Relaxed point defects in BiAlB2O6 (R-3)

Each is one defect in a periodic cell, named by the atoms that it adds and removes. Nearby atoms may have rearranged, and its site needn't be the most stable one. Unless it was free, the lattice is the bulk crystal's, which may come from another functional.

Al in place of one O atom (Al9B16Bi8O47, charge +5), loosely relaxed in r2SCAN:
80
Lattice="-4.7766 -8.2732 0 -9.5531 0 0 -4.7766 -2.7577 -10.3115" pbc="T T T"
Bi -14.268 -10.993 -10.284
Bi -4.909 -2.866 -10.309
O -8.49 -9.516 -9.054
O -9.058 -6.729 -9.084
O -10.826 -5.137 -9.079
B -9.498 -5.42 -8.973
B -16.668 -9.64 -8.871
O -6.022 -5.223 -8.928
O -13.337 -4.411 -8.855
O -8.566 -4.42 -8.919
O -13.327 -9.384 -8.804
O -15.896 -8.496 -8.832
O -11.324 -2.591 -8.757
O -6.659 -2.597 -8.786
B -11.959 -9.597 -8.731
O -11.13 -8.475 -8.682
B -14.265 -5.362 -8.6
Al -9.436 -8.246 -8.335
O -13.779 -6.628 -8.17
Al -7.108 -4.22 -7.753
Al -11.831 -4.086 -7.763
Al -14.475 -8.393 -7.652
B -12.771 -6.714 -7.095
O -8.535 -7.963 -6.717
O -12.06 -5.663 -6.729
O -7.727 -5.712 -6.705
O -5.509 -4.17 -6.679
B -9.411 -2.92 -6.695
B -7.389 -7 -6.647
O -10.329 -3.906 -6.641
O -8.065 -3.12 -6.589
O -12.939 -2.984 -6.569
B -4.741 -3.042 -6.62
O -14.606 -9.882 -6.546
O -12.995 -7.915 -6.518
O -5.473 -1.824 -6.525
O -15.711 -7.523 -6.404
Al -9.377 -9.001 -5.593
Bi -7.484 -1.434 -5.201
Bi -9.753 -5.475 -5.053
Bi -11.375 -1.444 -4.973
Bi -4.914 -5.642 -4.931
O -10.471 -7.95 -4.607
O -4.11 -1.176 -3.895
O -8.562 -3.906 -3.759
O -6.322 -3.028 -3.832
B -9.398 -8.119 -3.688
B -7.185 -4.089 -3.711
O -3.848 -3.957 -3.713
O -11.085 -3.205 -3.697
O -9.308 -1.309 -3.729
O -11.545 -5.48 -3.605
O -6.674 -5.373 -3.629
B -12.051 -4.199 -3.638
B -14.337 -8.219 -3.477
O -6.108 -7.9 -3.538
O -13.364 -7.277 -3.514
O -8.674 -7.049 -3.42
Al -4.845 -2.718 -2.648
Al -9.549 -2.809 -2.532
Al -7.148 -6.831 -2.381
Al -12.096 -6.706 -2.28
O -5.792 -1.35 -1.834
O -7.974 -2.356 -1.557
O -3.355 -2.411 -1.563
B -7.137 -1.238 -1.612
O -10.648 -1.713 -1.503
B -2.434 -1.387 -1.534
O -7.584 -8.356 -1.362
O -12.453 -8.272 -1.383
O -10.475 -6.524 -1.413
O -13.063 -5.5 -1.366
B -9.534 -5.521 -1.426
B -4.873 -5.369 -1.382
O -9.931 -4.201 -1.391
O -5.444 -4.093 -1.438
O -5.665 -6.473 -1.295
O -8.19 -5.751 -1.307
Bi -7.223 -3.963 -0.101
Bi -11.846 -3.948 -0.096

Al in place of one O atom (Al9B16Bi8O47, charge +2, atomic moments summing to 0.7 μB), loosely relaxed in r2SCAN:
80
Lattice="-4.7766 -8.2732 0 -9.5531 0 0 -4.7766 -2.7577 -10.3115" pbc="T T T"
Bi -12.054 -6.828 -10.293
O -8.479 -9.582 -9.03
O -11.064 -8.566 -8.957
O -9.015 -6.813 -9.019
B -16.667 -9.79 -8.887
O -15.855 -8.698 -8.87
B -9.549 -5.53 -8.889
O -8.698 -4.453 -8.909
O -11.417 -2.792 -8.874
O -6.666 -2.638 -8.853
B -11.946 -9.633 -8.822
O -13.291 -9.403 -8.796
O -13.957 -6.831 -8.79
O -10.909 -5.392 -8.83
O -6.153 -5.24 -8.792
O -13.466 -4.49 -8.798
B -14.365 -5.522 -8.73
Al -9.441 -8.375 -8.227
Al -7.185 -4.111 -7.756
Al -14.413 -8.31 -7.704
Al -11.982 -4.203 -7.734
O -8.431 -7.832 -6.675
B -7.352 -6.873 -6.676
O -8.296 -3.058 -6.695
B -9.647 -2.829 -6.736
O -14.861 -9.815 -6.616
O -10.099 -9.561 -6.633
O -15.624 -7.309 -6.592
B -12.052 -6.978 -6.569
O -12.463 -5.667 -6.613
O -7.683 -5.558 -6.621
O -10.517 -3.882 -6.643
O -13.019 -2.883 -6.605
B -4.811 -2.637 -6.617
O -12.979 -7.984 -6.501
O -5.732 -3.651 -6.541
Al -10.168 -7.821 -5.873
Bi -4.821 -5.481 -5.139
Bi -9.523 -5.284 -5.098
Bi -7.419 -1.68 -5.092
Bi -11.809 -1.405 -5.082
O -10.649 -8.21 -4.165
O -11.042 -3.075 -3.753
O -13.404 -7.14 -3.676
O -11.418 -5.419 -3.668
B -11.933 -4.152 -3.673
O -3.735 -3.963 -3.698
O -6.132 -3.052 -3.69
B -9.347 -8.361 -3.636
B -14.29 -8.187 -3.609
O -6.084 -7.991 -3.643
O -8.58 -7.246 -3.615
O -6.646 -5.391 -3.619
O -8.343 -3.695 -3.558
O -9.082 -1.231 -3.643
B -7.033 -4.082 -3.537
O -4.061 -1.347 -3.534
Al -7.115 -6.895 -2.511
Al -12.015 -6.734 -2.481
Al -4.731 -2.772 -2.509
Al -9.502 -2.73 -2.516
O -10.42 -6.579 -1.55
O -12.392 -8.269 -1.53
B -9.511 -5.549 -1.55
O -9.946 -4.238 -1.505
O -10.603 -1.699 -1.466
O -5.769 -1.521 -1.482
B -2.399 -1.437 -1.468
B -7.121 -1.278 -1.49
O -7.577 -8.405 -1.38
O -5.603 -6.586 -1.402
O -8.172 -5.804 -1.417
O -12.984 -5.613 -1.399
B -4.806 -5.466 -1.43
O -5.351 -4.204 -1.419
O -3.265 -2.503 -1.373
O -8.042 -2.295 -1.351
Bi -9.588 -0.137 -0.059
Bi -9.494 -8.248 -0.001
Bi -11.788 -4.114 -0.012

B in place of one O atom (Al8B17Bi8O47, charge +1), loosely relaxed in r2SCAN:
80
Lattice="-4.7766 -8.2732 0 -9.5531 0 0 -4.7766 -2.7577 -10.3115" pbc="T T T"
Bi -11.964 -6.921 -10.27
O -8.446 -9.514 -8.988
B -16.633 -9.722 -8.898
O -15.796 -8.631 -8.935
O -13.837 -6.803 -8.894
O -6.097 -5.268 -8.917
O -8.687 -4.525 -8.936
O -13.45 -4.43 -8.856
O -11.381 -2.73 -8.879
O -6.675 -2.68 -8.897
B -11.904 -9.655 -8.803
O -13.252 -9.416 -8.85
O -11.016 -8.604 -8.797
O -9.101 -6.865 -8.769
B -9.581 -5.575 -8.796
B -14.297 -5.507 -8.832
O -10.937 -5.363 -8.804
Al -9.406 -8.451 -7.906
Al -14.286 -8.282 -7.777
Al -7.15 -4.16 -7.833
Al -11.973 -4.178 -7.731
B -7.13 -6.992 -6.764
O -7.578 -5.691 -6.788
O -10.06 -9.689 -6.658
O -8.044 -8.031 -6.669
O -15.343 -7.212 -6.662
O -12.637 -5.589 -6.659
O -10.453 -3.868 -6.656
O -8.221 -3.03 -6.725
O -12.982 -2.923 -6.66
B -9.592 -2.807 -6.738
B -4.785 -2.711 -6.68
O -14.807 -9.78 -6.65
O -12.791 -7.992 -6.606
O -5.681 -3.765 -6.634
B -12.208 -6.812 -6.167
Bi -9.211 -5.36 -5.214
Bi -7.268 -1.486 -5.24
Bi -11.878 -1.415 -5.171
Bi -4.917 -5.433 -5.138
B -11.137 -6.702 -4.911
O -10.863 -7.889 -4.012
B -9.474 -8.206 -3.771
O -11.483 -5.586 -3.818
B -11.901 -4.215 -3.773
O -3.687 -3.941 -3.782
O -6.173 -3.09 -3.76
O -6.136 -8.042 -3.694
O -8.612 -7.167 -3.713
O -10.974 -3.219 -3.75
O -9.076 -1.29 -3.688
O -4.31 -1.235 -3.729
B -14.334 -8.265 -3.632
O -13.482 -7.193 -3.616
O -6.664 -5.406 -3.596
B -7.084 -4.093 -3.489
O -8.379 -3.814 -3.33
Al -4.753 -2.729 -2.612
Al -12.042 -6.873 -2.47
Al -7.155 -6.889 -2.541
Al -9.536 -2.761 -2.507
B -2.391 -1.398 -1.56
O -7.621 -8.382 -1.477
O -12.418 -8.342 -1.464
O -10.46 -6.625 -1.544
O -12.98 -5.682 -1.456
B -9.584 -5.561 -1.498
B -4.796 -5.472 -1.491
O -5.262 -4.184 -1.492
O -3.254 -2.459 -1.543
O -10.597 -1.643 -1.503
O -5.798 -1.567 -1.501
O -5.655 -6.544 -1.407
O -8.242 -5.81 -1.394
O -10.083 -4.269 -1.41
B -7.155 -1.359 -1.443
O -8.064 -2.368 -1.256
Bi -9.571 -0.079 -0.057
Bi -9.493 -8.281 -0.037
Bi -11.923 -4.111 -0.024

B in place of one O atom (Al8B17Bi8O47, charge +3), loosely relaxed in r2SCAN:
80
Lattice="-4.7766 -8.2732 0 -9.5531 0 0 -4.7766 -2.7577 -10.3115" pbc="T T T"
O -15.726 -8.63 -8.97
B -16.587 -9.689 -8.915
O -8.399 -9.394 -8.939
O -13.164 -9.258 -8.857
O -10.976 -5.58 -8.865
O -6.117 -5.22 -8.874
O -11.408 -2.729 -8.929
O -13.815 -6.748 -8.835
B -14.312 -5.47 -8.8
O -8.659 -4.638 -8.839
O -13.443 -4.399 -8.841
O -6.564 -2.5 -8.791
B -11.852 -9.509 -8.721
O -10.922 -8.359 -8.647
B -9.6 -5.512 -8.545
B -10.98 -6.966 -8.025
Al -14.317 -8.264 -7.753
O -9.507 -6.749 -7.841
Al -12.022 -4.054 -7.689
Al -7.105 -4.142 -7.675
Al -9.186 -8.556 -7.615
B -12.178 -6.796 -6.875
B -9.561 -2.791 -6.752
O -14.816 -9.774 -6.688
O -15.299 -7.113 -6.665
O -10.426 -3.874 -6.726
O -8.207 -3.013 -6.704
B -7.08 -6.895 -6.575
O -5.633 -3.772 -6.561
O -12.968 -2.869 -6.634
B -4.778 -2.716 -6.586
O -10.026 -9.676 -6.516
O -7.907 -8.017 -6.482
O -12.893 -7.885 -6.453
O -7.56 -5.612 -6.487
O -12.497 -5.507 -6.533
Bi -4.794 -5.539 -5.115
Bi -11.834 -1.427 -5.073
Bi -7.261 -1.375 -5.135
Bi -9.508 -5.484 -5.034
O -10.92 -8.065 -3.783
B -9.558 -8.295 -3.693
O -6.141 -8.018 -3.696
O -13.47 -7.208 -3.659
O -8.699 -7.206 -3.712
B -7.154 -4.14 -3.656
O -8.55 -3.936 -3.749
O -3.743 -3.94 -3.693
O -11.052 -3.14 -3.662
O -6.322 -3.06 -3.652
O -9.123 -1.292 -3.734
O -4.27 -1.295 -3.679
B -14.344 -8.255 -3.648
O -11.425 -5.458 -3.635
O -6.698 -5.418 -3.623
B -11.948 -4.186 -3.624
Al -11.974 -6.931 -2.596
Al -7.164 -6.917 -2.598
Al -4.761 -2.76 -2.589
Al -9.587 -2.735 -2.625
O -12.468 -8.399 -1.514
O -7.623 -8.378 -1.474
O -8.294 -5.792 -1.548
B -9.649 -5.603 -1.502
B -4.783 -5.497 -1.463
O -8.041 -2.468 -1.538
O -3.229 -2.462 -1.473
O -10.564 -1.629 -1.469
B -7.155 -1.373 -1.523
B -2.369 -1.393 -1.522
O -10.477 -6.679 -1.442
O -5.704 -6.524 -1.386
O -12.978 -5.737 -1.448
O -10.088 -4.278 -1.371
O -5.247 -4.192 -1.403
O -5.802 -1.591 -1.417
Bi -7.336 -4.183 -0.335
Bi -11.908 -4.124 -0.075
Bi -4.714 -0.023 -0.055
Bi -9.572 -0.017 -0.044

B in place of one O atom (Al8B17Bi8O47, charge +5), loosely relaxed in r2SCAN:
80
Lattice="-4.7766 -8.2732 0 -9.5531 0 0 -4.7766 -2.7577 -10.3115" pbc="T T T"
O -8.946 -6.686 -9.155
O -8.49 -9.569 -9.097
B -9.464 -5.402 -8.976
O -10.814 -5.237 -9.026
B -16.662 -9.703 -8.918
O -15.897 -8.562 -8.872
O -8.589 -4.356 -8.869
O -13.317 -9.336 -8.763
O -6.052 -5.181 -8.822
O -13.349 -4.424 -8.825
O -11.331 -2.662 -8.82
B -11.96 -9.54 -8.694
O -11.111 -8.421 -8.706
O -6.63 -2.525 -8.69
B -14.286 -5.357 -8.558
Al -9.398 -8.219 -8.512
O -13.824 -6.635 -8.139
Al -11.806 -4.142 -7.781
Al -7.115 -4.105 -7.704
Al -14.524 -8.413 -7.634
B -12.813 -6.736 -7.064
O -8.7 -7.925 -6.812
O -12.096 -5.682 -6.703
O -10.313 -3.925 -6.664
B -9.472 -2.868 -6.661
B -7.431 -6.914 -6.644
O -7.773 -5.637 -6.64
O -5.536 -3.93 -6.573
O -12.853 -2.986 -6.558
O -14.766 -9.876 -6.537
O -13.055 -7.93 -6.478
O -15.832 -7.539 -6.469
O -8.109 -3.016 -6.531
B -4.65 -2.898 -6.546
O -10.022 -9.859 -6.392
B -9.623 -8.614 -6.032
Bi -11.667 -1.476 -5.06
Bi -7.428 -1.423 -5.103
Bi -9.719 -5.432 -5.041
O -10.224 -8.007 -4.949
Bi -4.868 -5.604 -4.91
B -9.229 -8.242 -3.866
O -8.537 -3.921 -3.767
O -11.102 -3.198 -3.789
B -12.052 -4.207 -3.656
B -7.163 -4.097 -3.678
O -3.857 -3.962 -3.69
O -6.339 -3.006 -3.735
O -9.217 -1.332 -3.717
O -6.082 -7.949 -3.573
O -13.351 -7.283 -3.556
O -8.579 -7.12 -3.583
O -11.563 -5.488 -3.608
O -6.627 -5.371 -3.624
O -4.175 -1.26 -3.638
B -14.319 -8.261 -3.532
Al -9.55 -2.808 -2.584
Al -4.858 -2.667 -2.577
Al -7.118 -6.879 -2.437
Al -12.126 -6.713 -2.277
O -5.84 -1.419 -1.589
O -10.46 -6.588 -1.516
B -9.528 -5.573 -1.526
O -9.936 -4.26 -1.518
O -8.037 -2.364 -1.506
O -3.362 -2.442 -1.461
O -10.658 -1.78 -1.513
B -2.435 -1.422 -1.526
B -7.189 -1.257 -1.508
O -7.544 -8.381 -1.366
O -12.513 -8.274 -1.369
O -8.186 -5.804 -1.374
B -4.87 -5.378 -1.374
O -5.458 -4.118 -1.413
O -5.639 -6.504 -1.312
O -13.051 -5.487 -1.34
Bi -7.25 -3.986 -0.118
Bi -11.77 -3.943 -0.116
Bi -9.482 -8.214 -0.006
Bi -0.155 -0.141 -0.015

B in place of one O atom (Al8B17Bi8O47, charge -3), loosely relaxed in r2SCAN:
80
Lattice="-4.7766 -8.2732 0 -9.5531 0 0 -4.7766 -2.7577 -10.3115" pbc="T T T"
Bi -11.932 -6.89 -10.308
O -11.08 -8.7 -9.004
O -9.156 -6.863 -8.958
O -13.862 -6.79 -8.951
O -6.781 -2.751 -8.954
B -11.989 -9.717 -8.896
B -16.719 -9.649 -8.856
O -13.341 -9.441 -8.912
O -8.512 -9.425 -8.946
O -15.848 -8.583 -8.908
B -14.337 -5.502 -8.85
O -10.95 -5.28 -8.856
O -6.142 -5.296 -8.895
O -8.698 -4.541 -8.935
O -13.495 -4.409 -8.865
O -11.456 -2.662 -8.855
B -9.604 -5.566 -8.844
Al -14.372 -8.29 -7.785
Al -9.571 -8.314 -7.764
Al -7.222 -4.19 -7.756
Al -11.97 -4.142 -7.72
O -10.087 -9.916 -6.902
O -7.686 -5.724 -6.764
O -8.234 -3.047 -6.765
O -14.831 -9.771 -6.666
O -7.909 -8.127 -6.739
O -12.972 -7.903 -6.745
O -15.346 -7.119 -6.668
B -7.153 -6.979 -6.745
O -12.646 -5.547 -6.709
O -5.656 -3.954 -6.677
B -4.802 -2.879 -6.741
B -9.554 -2.802 -6.709
B -12.075 -6.815 -6.633
O -10.493 -3.823 -6.648
O -12.992 -3.011 -6.6
B -10.583 -7.234 -6.264
Bi -11.628 -9.102 -5.345
Bi -9.538 -5.572 -5.215
Bi -11.849 -1.414 -5.171
Bi -4.843 -5.504 -5.12
O -6.103 -7.965 -3.759
O -6.139 -3.087 -3.768
O -13.386 -7.206 -3.663
O -6.698 -5.385 -3.692
O -3.678 -3.91 -3.701
O -4.243 -1.265 -3.72
B -14.298 -8.252 -3.602
O -8.637 -7.186 -3.642
O -11.407 -5.428 -3.569
B -11.875 -4.15 -3.603
B -7.105 -4.037 -3.583
O -11.019 -3.072 -3.625
B -9.492 -8.245 -3.547
O -9.096 -1.238 -3.494
O -10.821 -8.082 -3.318
O -8.377 -3.779 -3.323
Al -7.159 -6.839 -2.611
Al -4.778 -2.752 -2.639
Al -11.908 -6.869 -2.497
Al -9.514 -2.706 -2.501
O -7.659 -8.339 -1.489
O -5.639 -6.577 -1.516
B -4.778 -5.508 -1.525
O -5.253 -4.226 -1.5
O -3.307 -2.413 -1.482
B -2.424 -1.36 -1.503
O -12.978 -5.73 -1.432
O -8.19 -5.746 -1.394
B -9.539 -5.473 -1.419
O -10.02 -4.186 -1.364
O -5.836 -1.66 -1.416
O -10.641 -1.618 -1.386
B -7.175 -1.34 -1.392
O -12.376 -8.301 -1.314
O -10.435 -6.507 -1.306
O -8.112 -2.32 -1.212
Bi -4.802 -8.272 -0.005
Bi -2.412 -4.101 -0.018
Bi -4.795 -0.027 -0.012

B in place of one O atom (Al8B17Bi8O47, charge +2, atomic moments summing to 0.7 μB), loosely relaxed in r2SCAN:
80
Lattice="-4.7766 -8.2732 0 -9.5531 0 0 -4.7766 -2.7577 -10.3115" pbc="T T T"
Bi -11.955 -6.93 -10.271
O -8.434 -9.537 -8.993
B -16.618 -9.725 -8.905
O -15.794 -8.626 -8.933
O -13.838 -6.802 -8.894
O -6.081 -5.253 -8.885
O -8.664 -4.521 -8.892
O -13.416 -4.438 -8.906
O -11.345 -2.727 -8.877
B -11.898 -9.641 -8.787
O -13.243 -9.402 -8.835
O -11.001 -8.596 -8.819
O -9.057 -6.86 -8.774
B -9.554 -5.576 -8.789
B -14.283 -5.502 -8.837
O -10.911 -5.376 -8.792
O -6.677 -2.669 -8.847
Al -9.388 -8.457 -7.927
Al -14.284 -8.278 -7.786
Al -11.956 -4.159 -7.756
Al -7.125 -4.149 -7.81
O -10.042 -9.68 -6.664
O -8.066 -7.992 -6.656
O -15.339 -7.224 -6.665
B -7.122 -6.986 -6.744
O -7.531 -5.661 -6.711
O -12.601 -5.561 -6.662
O -12.96 -2.911 -6.671
B -9.589 -2.803 -6.716
B -4.762 -2.698 -6.67
O -14.786 -9.775 -6.646
O -12.758 -7.955 -6.601
O -10.449 -3.864 -6.636
O -5.659 -3.755 -6.585
O -8.223 -3.075 -6.644
B -12.184 -6.775 -6.184
Bi -4.943 -5.454 -5.157
Bi -9.206 -5.347 -5.239
Bi -7.254 -1.498 -5.246
Bi -11.875 -1.39 -5.183
B -11.267 -6.694 -4.763
O -10.884 -7.871 -3.978
B -9.482 -8.205 -3.764
O -11.503 -5.597 -3.787
B -11.948 -4.209 -3.775
O -3.731 -3.963 -3.777
O -11.013 -3.228 -3.78
O -6.124 -8.015 -3.716
O -8.625 -7.161 -3.74
O -6.235 -3.053 -3.696
O -9.09 -1.296 -3.73
O -4.339 -1.234 -3.722
B -14.327 -8.265 -3.637
O -13.455 -7.207 -3.58
O -6.701 -5.391 -3.646
B -7.117 -4.084 -3.551
O -8.462 -3.841 -3.588
Al -7.151 -6.889 -2.556
Al -9.548 -2.779 -2.562
Al -4.771 -2.729 -2.588
Al -12.071 -6.899 -2.364
B -2.38 -1.403 -1.576
O -7.601 -8.382 -1.495
O -10.455 -6.646 -1.515
B -9.584 -5.572 -1.52
B -4.804 -5.466 -1.474
O -10.087 -4.284 -1.485
O -5.271 -4.181 -1.473
O -3.255 -2.456 -1.546
O -10.585 -1.661 -1.523
O -5.799 -1.569 -1.468
B -7.164 -1.406 -1.46
O -12.451 -8.396 -1.414
O -5.66 -6.538 -1.428
O -8.236 -5.793 -1.442
O -12.987 -5.678 -1.399
O -8.035 -2.464 -1.407
Bi -11.89 -4.098 -0.022
Bi -0.06 -0.071 -0.037
Bi -4.701 -0.029 -0.021

B in place of one O atom (Al8B17Bi8O47, charge +4, atomic moments summing to 0.7 μB), loosely relaxed in r2SCAN:
80
Lattice="-4.7766 -8.2732 0 -9.5531 0 0 -4.7766 -2.7577 -10.3115" pbc="T T T"
O -8.973 -6.694 -9.208
O -8.524 -9.556 -9.068
B -9.476 -5.411 -8.989
O -10.827 -5.244 -9.009
B -16.697 -9.707 -8.919
O -15.915 -8.575 -8.884
O -8.604 -4.363 -8.871
O -13.351 -9.316 -8.794
O -11.155 -8.405 -8.757
O -6.062 -5.155 -8.842
O -13.347 -4.437 -8.822
O -11.373 -2.675 -8.849
B -11.997 -9.526 -8.728
O -6.669 -2.513 -8.73
B -14.301 -5.35 -8.561
Al -9.452 -8.204 -8.466
O -13.861 -6.631 -8.128
Al -11.809 -4.152 -7.762
Al -7.131 -4.081 -7.699
Al -14.559 -8.417 -7.632
B -12.84 -6.752 -7.064
O -8.747 -7.729 -6.86
B -7.473 -6.895 -6.68
O -12.105 -5.714 -6.707
O -10.305 -3.942 -6.655
B -9.497 -2.853 -6.659
O -14.838 -9.887 -6.612
O -7.708 -5.581 -6.636
O -5.55 -3.881 -6.597
O -12.839 -3.033 -6.552
B -4.634 -2.871 -6.591
O -9.934 -9.813 -6.527
O -13.086 -7.945 -6.478
O -15.877 -7.549 -6.478
O -8.125 -2.971 -6.542
B -9.316 -8.688 -5.936
Bi -7.342 -1.389 -5.161
Bi -9.705 -5.487 -5.056
Bi -11.76 -1.402 -5.093
O -10.156 -8.085 -4.924
Bi -4.87 -5.572 -4.903
B -9.206 -8.273 -3.839
O -8.532 -3.945 -3.772
B -7.159 -4.095 -3.678
O -3.849 -3.977 -3.662
O -11.106 -3.206 -3.714
O -6.334 -2.999 -3.723
O -9.129 -1.321 -3.721
B -14.293 -8.273 -3.556
O -6.06 -7.963 -3.566
O -13.348 -7.261 -3.583
O -8.557 -7.134 -3.559
O -11.549 -5.503 -3.626
O -6.611 -5.367 -3.615
B -12.031 -4.208 -3.633
O -4.16 -1.265 -3.473
Al -9.57 -2.808 -2.621
Al -4.855 -2.682 -2.532
Al -7.102 -6.891 -2.44
Al -12.116 -6.717 -2.3
O -10.451 -6.592 -1.519
B -9.515 -5.576 -1.524
O -9.915 -4.263 -1.502
O -8.064 -2.363 -1.513
O -10.655 -1.777 -1.513
O -5.862 -1.461 -1.515
B -2.434 -1.43 -1.505
B -7.209 -1.268 -1.501
O -12.514 -8.273 -1.393
O -8.172 -5.811 -1.37
B -4.856 -5.395 -1.368
O -5.457 -4.141 -1.405
O -3.36 -2.452 -1.39
O -7.524 -8.383 -1.338
O -5.624 -6.52 -1.311
O -13.037 -5.501 -1.343
Bi -11.778 -3.962 -0.1
Bi -7.275 -3.975 -0.121
Bi -9.49 -8.232 0.001
Bi -0.174 -0.137 -0.007

B in place of one O atom (Al8B17Bi8O47, charge -2, atomic moments summing to 0.7 μB), loosely relaxed in r2SCAN:
80
Lattice="-4.7766 -8.2732 0 -9.5531 0 0 -4.7766 -2.7577 -10.3115" pbc="T T T"
Bi -11.951 -6.894 -10.302
O -11.069 -8.672 -8.977
O -9.104 -6.85 -8.954
B -16.717 -9.682 -8.851
B -11.968 -9.698 -8.863
O -8.515 -9.457 -8.916
O -13.321 -9.436 -8.866
O -15.846 -8.616 -8.908
O -13.87 -6.812 -8.916
O -6.143 -5.29 -8.896
O -8.702 -4.502 -8.902
O -13.478 -4.443 -8.875
O -11.459 -2.696 -8.872
O -6.745 -2.727 -8.902
B -9.577 -5.56 -8.842
B -14.34 -5.517 -8.84
O -10.932 -5.32 -8.843
Al -14.386 -8.297 -7.766
Al -9.546 -8.315 -7.776
Al -11.961 -4.176 -7.732
Al -7.213 -4.176 -7.745
O -10.06 -9.875 -6.771
O -14.864 -9.793 -6.661
O -7.913 -8.106 -6.736
O -15.355 -7.106 -6.664
B -7.16 -6.956 -6.737
O -7.69 -5.697 -6.738
O -12.629 -5.604 -6.713
O -10.459 -3.86 -6.668
O -5.654 -3.926 -6.672
O -8.214 -3.007 -6.679
B -4.784 -2.864 -6.714
B -9.563 -2.808 -6.688
O -13.024 -7.959 -6.614
B -12.124 -6.892 -6.558
O -12.977 -3.031 -6.617
B -10.578 -7.212 -6.309
Bi -11.773 -9.355 -5.268
Bi -9.534 -5.546 -5.167
Bi -11.889 -1.409 -5.18
Bi -4.837 -5.496 -5.135
O -6.163 -3.044 -3.79
O -6.108 -7.99 -3.737
O -13.417 -7.18 -3.661
O -6.678 -5.373 -3.684
O -3.69 -3.88 -3.711
O -11.016 -3.06 -3.659
O -4.258 -1.26 -3.705
B -14.301 -8.241 -3.635
B -9.517 -8.248 -3.576
O -8.654 -7.189 -3.645
O -11.429 -5.411 -3.6
B -11.887 -4.127 -3.623
B -7.103 -4.039 -3.592
O -9.046 -1.237 -3.624
O -10.867 -8.066 -3.457
O -8.378 -3.771 -3.363
Al -7.156 -6.843 -2.598
Al -4.769 -2.739 -2.624
Al -11.923 -6.852 -2.525
Al -9.51 -2.699 -2.533
O -7.65 -8.338 -1.479
O -5.644 -6.563 -1.495
B -4.785 -5.49 -1.521
O -5.274 -4.208 -1.509
O -3.281 -2.417 -1.473
O -10.612 -1.59 -1.457
B -2.407 -1.356 -1.518
O -12.386 -8.287 -1.359
O -10.433 -6.514 -1.368
O -12.983 -5.708 -1.44
O -8.19 -5.749 -1.405
B -9.538 -5.472 -1.45
O -10.007 -4.181 -1.388
O -5.818 -1.612 -1.436
B -7.165 -1.32 -1.417
O -8.089 -2.315 -1.265
Bi -9.556 -8.268 -0.002
Bi -2.387 -4.122 -0.021
Bi -0.015 -0.005 -0.005

Bi in place of one O atom (Al8B16Bi9O47, charge +1), loosely relaxed in r2SCAN:
80
Lattice="-4.7766 -8.2732 0 -9.5531 0 0 -4.7766 -2.7577 -10.3115" pbc="T T T"
Bi -11.997 -6.814 -10.271
Bi -14.248 -11.006 -10.246
O -17.881 -9.492 -9.429
O -9.118 -6.837 -9.168
B -16.602 -9.79 -8.991
O -11.071 -8.606 -9.049
B -11.957 -9.668 -8.853
O -15.763 -8.731 -8.897
B -9.587 -5.569 -8.865
O -6.155 -5.282 -8.869
O -8.741 -4.488 -8.882
O -6.785 -2.7 -8.937
O -13.296 -9.416 -8.75
O -13.904 -6.838 -8.84
B -14.361 -5.54 -8.764
O -11.418 -2.804 -8.807
O -10.931 -5.437 -8.662
O -13.476 -4.487 -8.749
Al -9.346 -8.492 -8.416
Al -7.209 -4.144 -7.802
Al -14.43 -8.326 -7.718
Al -11.97 -4.228 -7.67
O -9.859 -9.835 -7.304
O -8.124 -7.956 -7.117
B -7.246 -6.907 -6.863
B -4.746 -2.789 -6.852
O -15.483 -7.184 -6.656
O -7.703 -5.619 -6.702
O -8.313 -3.061 -6.654
B -9.682 -2.83 -6.657
O -12.559 -5.704 -6.568
O -10.503 -3.923 -6.557
O -5.745 -3.728 -6.627
O -14.936 -9.827 -6.549
O -13.053 -8.061 -6.526
B -12.241 -7.002 -6.519
O -12.988 -3.089 -6.516
Bi -10.168 -7.842 -5.725
Bi -4.866 -5.38 -5.113
Bi -7.407 -1.662 -5.067
Bi -2.417 -1.388 -5.074
Bi -9.323 -5.214 -5.032
O -10.995 -3.024 -3.796
O -6.134 -7.98 -3.685
O -13.439 -7.104 -3.72
O -11.352 -5.38 -3.706
B -11.873 -4.116 -3.702
O -3.669 -3.865 -3.707
O -6.096 -3.059 -3.717
B -14.323 -8.151 -3.644
O -6.708 -5.379 -3.614
O -9.064 -1.175 -3.606
B -7.026 -4.053 -3.492
O -8.319 -3.644 -3.451
O -10.866 -8.052 -3.44
O -8.672 -7.138 -3.37
O -4.172 -1.234 -3.377
B -9.476 -8.239 -3.316
Al -7.123 -6.875 -2.459
Al -11.918 -6.804 -2.535
Al -9.514 -2.664 -2.509
Al -4.736 -2.741 -2.47
O -12.959 -5.592 -1.579
O -5.567 -6.606 -1.454
B -4.772 -5.483 -1.539
O -9.954 -4.17 -1.499
O -5.343 -4.235 -1.517
O -10.638 -1.647 -1.523
O -12.403 -8.241 -1.391
O -10.447 -6.462 -1.351
B -9.504 -5.478 -1.446
B -2.423 -1.406 -1.449
B -7.162 -1.265 -1.384
O -7.588 -8.373 -1.33
O -8.156 -5.737 -1.3
O -3.273 -2.483 -1.329
O -8.126 -2.246 -1.273
O -5.832 -1.605 -1.323
Bi -11.829 -4.201 -0.085
Bi -9.571 -0.159 -0.1
